Relaxed structures from a DFT study of gaseous Y(EtCp)3; name: tris(ethylcyclopentadienyl)yttrium

They can include metastable forms and fragments. An ion may have rearranged or come apart. Learned potentials proposed many of the starting structures.

The neutral form of Y(EtCp)3 (21 C, 27 H and 1 Y atoms, singlet), relaxed in ωB97X-D3(BJ):
49
pbc="F F F"
Y -0.675 0.781 -0.515
C 0.777 -0.002 -2.65
C 1.694 0.131 -1.58
C 2.559 -0.965 -1.006
C 3.666 -1.401 -1.972
C 1.753 1.515 -1.248
C 0.868 2.218 -2.097
C 0.247 1.274 -2.954
H 0.514 -0.935 -3.146
H 1.941 -1.841 -0.741
H 3.015 -0.613 -0.067
H 4.294 -2.193 -1.531
H 3.239 -1.787 -2.911
H 4.315 -0.549 -2.228
H 2.394 1.95 -0.48
H 0.692 3.293 -2.099
H -0.481 1.497 -3.736
C -1.212 -1.754 -1.045
C -1.601 -1.593 0.314
C -1.025 -2.333 1.496
C -1.653 -3.72 1.673
C -2.733 -0.745 0.327
C -3.019 -0.349 -1.001
C -2.086 -0.994 -1.855
H -0.388 -2.378 -1.393
H 0.067 -2.439 1.377
H -1.181 -1.74 2.413
H -1.225 -4.247 2.542
H -2.741 -3.637 1.823
H -1.488 -4.34 0.779
H -3.277 -0.435 1.219
H -3.836 0.302 -1.316
H -2.051 -0.911 -2.941
C -0.161 3.143 0.676
C -0.06 2.159 1.682
C 1.193 1.768 2.427
C 1.397 0.253 2.494
C -1.365 1.622 1.881
C -2.252 2.27 0.992
C -1.502 3.195 0.222
H 0.668 3.742 0.299
H 2.059 2.241 1.938
H 1.161 2.177 3.452
H 1.419 -0.191 1.483
H 0.586 -0.237 3.052
H 2.348 -0.011 2.983
H -1.635 0.858 2.611
H -3.323 2.088 0.905
H -1.896 3.863 -0.546

The cation of Y(EtCp)3 (21 C, 27 H and 1 Y atoms, charge +1, doublet), relaxed in ωB97X-D3(BJ):
49
pbc="F F F"
Y 0.165 0.417 0.272
C 2.1 1.553 -1.032
C 0.992 1.523 -1.916
C 0.192 2.707 -2.399
C -1.303 2.559 -2.101
C 0.748 0.162 -2.239
C 1.701 -0.643 -1.545
C 2.526 0.218 -0.788
H 2.558 2.455 -0.628
H 0.34 2.835 -3.484
H 0.583 3.621 -1.926
H -1.871 3.448 -2.414
H -1.733 1.69 -2.622
H -1.489 2.437 -1.016
H 0.011 -0.191 -2.957
H 1.814 -1.724 -1.623
H 3.372 -0.082 -0.17
C -2.189 -0.762 -0.523
C -1.234 -1.772 -0.876
C -1.136 -2.462 -2.199
C -1.96 -3.762 -2.192
C -0.601 -2.214 0.348
C -1.239 -1.593 1.412
C -2.245 -0.685 0.867
H -2.846 -0.249 -1.226
H -1.51 -1.797 -2.992
H -0.086 -2.698 -2.429
H -1.894 -4.255 -3.173
H -1.59 -4.466 -1.431
H -3.021 -3.558 -1.981
H 0.161 -2.992 0.414
H -1.064 -1.781 2.471
H -2.951 -0.097 1.451
C 1.371 1.886 2.005
C 0.724 0.899 2.786
C 1.392 -0.187 3.592
C 2.345 -1.048 2.759
C -0.676 1.127 2.674
C -0.888 2.247 1.82
C 0.375 2.72 1.41
H 2.449 2.016 1.908
H 1.948 0.272 4.427
H 0.617 -0.817 4.056
H 3.173 -0.45 2.349
H 1.822 -1.526 1.908
H 2.786 -1.859 3.358
H -1.443 0.596 3.236
H -1.854 2.691 1.574
H 0.562 3.592 0.783

The anion of Y(EtCp)3 (21 C, 27 H and 1 Y atoms, charge -1, doublet), relaxed in ωB97X-D3(BJ):
49
pbc="F F F"
Y -0.749 0.816 -0.639
C 0.763 0.027 -2.721
C 1.657 0.147 -1.622
C 2.467 -0.962 -0.999
C 3.676 -1.373 -1.851
C 1.767 1.534 -1.331
C 0.928 2.251 -2.211
C 0.292 1.319 -3.071
H 0.475 -0.907 -3.204
H 1.828 -1.845 -0.827
H 2.815 -0.638 -0.004
H 4.259 -2.179 -1.371
H 3.351 -1.729 -2.842
H 4.346 -0.512 -2.015
H 2.377 1.959 -0.532
H 0.758 3.329 -2.204
H -0.407 1.557 -3.874
C -1.251 -1.802 -1.152
C -1.586 -1.6 0.214
C -0.973 -2.308 1.394
C -1.665 -3.641 1.716
C -2.743 -0.773 0.236
C -3.087 -0.433 -1.098
C -2.163 -1.083 -1.956
H -0.405 -2.393 -1.508
H 0.098 -2.492 1.199
H -1.012 -1.656 2.282
H -1.201 -4.144 2.582
H -2.732 -3.478 1.943
H -1.613 -4.323 0.852
H -3.263 -0.443 1.135
H -3.921 0.197 -1.411
H -2.134 -0.998 -3.043
C -0.167 3.098 0.674
C -0.007 2.071 1.641
C 1.277 1.734 2.361
C 1.407 0.269 2.775
C -1.303 1.552 1.909
C -2.24 2.24 1.106
C -1.54 3.193 0.323
H 0.642 3.702 0.261
H 2.128 2.007 1.714
H 1.37 2.372 3.262
H 1.324 -0.385 1.893
H 0.608 -0.021 3.476
H 2.374 0.075 3.272
H -1.533 0.739 2.6
H -3.311 2.039 1.055
H -1.98 3.891 -0.389
